Relaxed surfaces of NbTi2Si (P42/n)

Miller indices refer to the conventional cell with roughly a = 10.2 Å, c = 5.1 Å. A slab's termination, or an adsorbate's site, needn't be the most stable one. Unless it was free, the lattice is the bulk crystal's, which may come from another functional.

A (110) slab (16 Nb, 16 Si and 32 Ti atoms), relaxed in RPBE:
64
Lattice="5.1604 0 0 0 14.4451 0 0 0 27.7716" pbc="T T F"
Si 0.208 1.763 7.741
Ti 3.947 3.912 7.675
Si 4.952 8.986 7.741
Ti 1.214 11.135 7.675
Ti 2.791 1.329 7.767
Ti 2.369 8.552 7.767
Ti 0.086 6.412 8.005
Ti 5.074 13.635 8.005
Si 2.677 6.058 8.294
Si 2.483 13.281 8.294
Nb 1.451 3.763 8.955
Nb 3.709 10.986 8.955
Ti 1.327 0.695 10.009
Ti 3.833 7.917 10.009
Nb 4.073 2.27 10.15
Nb 1.088 9.493 10.15
Nb 3.974 5.02 10.419
Nb 1.186 12.242 10.419
Ti 1.313 6.513 10.505
Ti 3.848 13.735 10.505
Nb 1.434 3.457 11.657
Nb 3.726 10.679 11.657
Si 2.767 1.183 12.127
Si 2.393 8.406 12.127
Ti 0.162 0.841 12.639
Ti 4.998 8.064 12.639
Si 0.171 5.481 12.7
Si 4.99 12.704 12.7
Ti 2.723 5.994 13.053
Ti 2.438 13.216 13.053
Ti 3.897 3.371 13.167
Ti 1.263 10.593 13.167
Ti 1.263 3.852 14.605
Ti 3.897 11.075 14.605
Ti 2.438 1.229 14.719
Ti 2.723 8.451 14.719
Si 4.99 1.741 15.072
Ti 4.998 6.381 15.133
Si 0.171 8.964 15.072
Ti 0.162 13.604 15.133
Si 2.393 6.04 15.645
Si 2.767 13.262 15.645
Nb 3.726 3.766 16.115
Nb 1.434 10.988 16.115
Ti 3.848 0.71 17.266
Ti 1.313 7.932 17.266
Nb 1.186 2.203 17.352
Nb 3.974 9.425 17.352
Nb 1.088 4.952 17.622
Nb 4.073 12.175 17.622
Ti 3.833 6.528 17.762
Ti 1.327 13.75 17.762
Nb 3.709 3.459 18.817
Nb 1.451 10.682 18.817
Si 2.483 1.164 19.478
Si 2.677 8.387 19.478
Ti 5.074 0.81 19.767
Ti 0.086 8.033 19.767
Si 4.952 5.459 20.031
Ti 2.369 5.894 20.005
Si 0.208 12.682 20.031
Ti 2.791 13.116 20.005
Ti 1.214 3.31 20.097
Ti 3.947 10.533 20.097

A (110) slab with O added as an adsorbate (32 Nb, 1 O, 32 Si and 64 Ti atoms), relaxed in RPBE with the first 64 atoms held:
129
Lattice="10.3208 0 0 0 14.4451 0 0 0 27.7716" pbc="T T F"
Ti 3.947 3.912 6.425
Ti 9.107 3.912 6.425
Ti 1.214 11.135 6.425
Ti 6.374 11.135 6.425
Ti 2.791 1.329 6.517
Ti 7.951 1.329 6.517
Si 0.208 1.763 6.491
Si 5.369 1.763 6.491
Ti 2.369 8.552 6.517
Ti 7.53 8.552 6.517
Si 4.952 8.986 6.491
Si 10.112 8.986 6.491
Ti 0.086 6.412 6.755
Ti 5.247 6.412 6.755
Ti 5.074 13.635 6.755
Ti 10.234 13.635 6.755
Si 2.677 6.058 7.044
Si 7.838 6.058 7.044
Si 2.483 13.281 7.044
Si 7.644 13.281 7.044
Nb 1.451 3.763 7.705
Nb 6.611 3.763 7.705
Nb 3.709 10.986 7.705
Nb 8.87 10.986 7.705
Ti 1.327 0.695 8.759
Ti 6.488 0.695 8.759
Ti 3.833 7.917 8.759
Ti 8.993 7.917 8.759
Nb 4.073 2.27 8.9
Nb 9.233 2.27 8.9
Nb 1.088 9.493 8.9
Nb 6.248 9.493 8.9
Nb 3.974 5.02 9.169
Nb 9.134 5.02 9.169
Nb 1.186 12.242 9.169
Nb 6.347 12.242 9.169
Ti 1.313 6.513 9.255
Ti 6.473 6.513 9.255
Ti 3.848 13.735 9.255
Ti 9.008 13.735 9.255
Nb 1.434 3.457 10.407
Nb 6.595 3.457 10.407
Nb 3.726 10.679 10.407
Nb 8.887 10.679 10.407
Si 2.767 1.183 10.877
Si 7.928 1.183 10.877
Si 2.393 8.406 10.877
Si 7.554 8.406 10.877
Ti 0.162 0.841 11.389
Ti 5.323 0.841 11.389
Ti 4.998 8.064 11.389
Ti 10.159 8.064 11.389
Si 0.171 5.481 11.45
Si 5.331 5.481 11.45
Si 4.99 12.704 11.45
Si 10.15 12.704 11.45
Ti 2.723 5.994 11.803
Ti 7.883 5.994 11.803
Ti 2.438 13.216 11.803
Ti 7.598 13.216 11.803
Ti 3.897 3.371 11.917
Ti 9.058 3.371 11.917
Ti 1.263 10.593 11.917
Ti 6.424 10.593 11.917
Ti 1.271 3.849 13.354
Ti 6.421 3.856 13.36
Ti 3.897 11.072 13.355
Ti 9.057 11.075 13.356
Ti 2.439 1.231 13.47
Ti 7.592 1.236 13.469
Ti 2.724 8.447 13.468
Ti 7.885 8.452 13.469
Si 4.985 1.748 13.828
Si 10.149 1.74 13.813
Si 0.173 8.961 13.82
Si 5.333 8.96 13.822
Ti 5.004 6.37 13.887
Ti 10.166 6.379 13.882
Ti 0.156 13.605 13.879
Ti 5.319 13.607 13.882
Si 2.404 6.033 14.392
Si 7.56 6.039 14.399
Si 2.765 13.262 14.39
Si 7.921 13.268 14.393
Nb 3.717 3.751 14.911
Nb 8.889 3.764 14.862
Nb 1.43 10.989 14.86
Nb 6.592 10.99 14.861
Ti 3.844 0.713 16.024
Ti 8.99 0.726 16.008
Ti 1.318 7.928 16.014
Ti 6.478 7.929 16.014
Nb 1.199 2.211 16.075
Nb 6.325 2.217 16.121
Nb 3.98 9.43 16.1
Nb 9.142 9.433 16.1
Nb 6.285 4.942 16.394
Nb 1.121 4.952 16.379
Nb 4.067 12.172 16.367
Nb 9.221 12.182 16.372
Ti 3.847 6.523 16.507
Ti 9.005 6.53 16.51
Ti 1.314 13.74 16.495
Ti 6.476 13.755 16.508
Nb 8.884 3.497 17.539
Nb 1.441 10.68 17.56
Nb 6.609 10.688 17.559
Nb 3.711 3.425 17.744
Si 2.4 1.118 18.171
Si 7.641 1.19 18.205
Si 2.681 8.385 18.216
Si 7.846 8.409 18.214
Ti 10.2 0.796 18.511
Ti 0.091 8.049 18.514
Ti 5.251 8.073 18.522
Ti 5.05 0.818 18.616
Ti 2.789 13.109 18.749
Si 5.014 5.53 18.771
Si 10.147 5.481 18.767
Ti 2.41 5.888 18.761
Ti 7.589 5.951 18.796
Ti 3.936 10.528 18.848
Si 0.202 12.682 18.774
Si 5.361 12.669 18.775
Ti 7.94 13.132 18.753
Ti 1.186 3.291 18.853
Ti 9.102 10.543 18.853
Ti 6.396 3.312 18.953
O 4.808 2.461 19.513

A (110) slab with O added as an adsorbate (32 Nb, 1 O, 32 Si and 64 Ti atoms), relaxed in RPBE with the first 64 atoms held:
129
Lattice="10.3208 0 0 0 14.4451 0 0 0 27.7716" pbc="T T F"
Ti 3.947 3.912 6.425
Ti 9.107 3.912 6.425
Ti 1.214 11.135 6.425
Ti 6.374 11.135 6.425
Ti 2.791 1.329 6.517
Ti 7.951 1.329 6.517
Si 0.208 1.763 6.491
Si 5.369 1.763 6.491
Ti 2.369 8.552 6.517
Ti 7.53 8.552 6.517
Si 4.952 8.986 6.491
Si 10.112 8.986 6.491
Ti 0.086 6.412 6.755
Ti 5.247 6.412 6.755
Ti 5.074 13.635 6.755
Ti 10.234 13.635 6.755
Si 2.677 6.058 7.044
Si 7.838 6.058 7.044
Si 2.483 13.281 7.044
Si 7.644 13.281 7.044
Nb 1.451 3.763 7.705
Nb 6.611 3.763 7.705
Nb 3.709 10.986 7.705
Nb 8.87 10.986 7.705
Ti 1.327 0.695 8.759
Ti 6.488 0.695 8.759
Ti 3.833 7.917 8.759
Ti 8.993 7.917 8.759
Nb 4.073 2.27 8.9
Nb 9.233 2.27 8.9
Nb 1.088 9.493 8.9
Nb 6.248 9.493 8.9
Nb 3.974 5.02 9.169
Nb 9.134 5.02 9.169
Nb 1.186 12.242 9.169
Nb 6.347 12.242 9.169
Ti 1.313 6.513 9.255
Ti 6.473 6.513 9.255
Ti 3.848 13.735 9.255
Ti 9.008 13.735 9.255
Nb 1.434 3.457 10.407
Nb 6.595 3.457 10.407
Nb 3.726 10.679 10.407
Nb 8.887 10.679 10.407
Si 2.767 1.183 10.877
Si 7.928 1.183 10.877
Si 2.393 8.406 10.877
Si 7.554 8.406 10.877
Ti 0.162 0.841 11.389
Ti 5.323 0.841 11.389
Ti 4.998 8.064 11.389
Ti 10.159 8.064 11.389
Si 0.171 5.481 11.45
Si 5.331 5.481 11.45
Si 4.99 12.704 11.45
Si 10.15 12.704 11.45
Ti 2.723 5.994 11.803
Ti 7.883 5.994 11.803
Ti 2.438 13.216 11.803
Ti 7.598 13.216 11.803
Ti 3.897 3.371 11.917
Ti 9.058 3.371 11.917
Ti 1.263 10.593 11.917
Ti 6.424 10.593 11.917
Ti 6.424 3.85 13.355
Ti 1.261 3.852 13.356
Ti 3.899 11.077 13.358
Ti 9.055 11.075 13.353
Ti 2.435 1.232 13.467
Ti 7.595 1.227 13.469
Ti 2.717 8.45 13.471
Ti 7.884 8.455 13.47
Si 4.988 1.742 13.822
Si 10.146 1.739 13.823
Si 0.164 8.962 13.83
Si 5.328 8.965 13.81
Ti 4.997 6.38 13.882
Ti 10.158 6.38 13.886
Ti 0.157 13.602 13.879
Ti 5.325 13.604 13.882
Si 2.389 6.042 14.396
Si 7.559 6.04 14.398
Si 2.764 13.267 14.388
Si 7.924 13.259 14.397
Nb 3.727 3.769 14.862
Nb 8.887 3.767 14.867
Nb 1.45 10.985 14.863
Nb 6.596 10.981 14.866
Ti 3.844 0.711 16.014
Ti 9.007 0.696 16.017
Ti 1.291 7.93 16.039
Ti 6.465 7.931 15.985
Nb 1.182 2.206 16.101
Nb 6.346 2.203 16.104
Nb 3.986 9.424 16.098
Nb 9.149 9.447 16.121
Nb 1.087 4.944 16.37
Nb 6.249 4.953 16.373
Nb 4.06 12.187 16.372
Nb 9.202 12.166 16.389
Ti 3.822 6.517 16.513
Ti 8.993 6.539 16.531
Ti 1.323 13.747 16.508
Ti 6.486 13.742 16.516
Nb 1.527 10.732 17.51
Nb 8.875 3.443 17.561
Nb 3.711 3.462 17.568
Nb 6.591 10.689 17.581
Si 7.796 8.391 18.13
Si 2.481 1.165 18.218
Si 7.639 1.16 18.227
Si 2.684 8.381 18.205
Ti 5.07 0.813 18.516
Ti 10.236 0.812 18.518
Ti 5.255 8.027 18.517
Ti 6.377 3.313 18.842
Si 10.116 5.437 18.768
Si 4.956 5.459 18.775
Ti 2.369 5.886 18.761
Ti 7.529 5.908 18.762
Ti 0.086 8.038 18.771
Ti 3.95 10.53 18.833
Si 0.198 12.678 18.755
Si 5.349 12.688 18.783
Ti 2.769 13.126 18.768
Ti 7.931 13.119 18.788
Ti 1.216 3.3 18.854
Ti 9.183 10.484 19.027
O 9.977 9.198 20.128
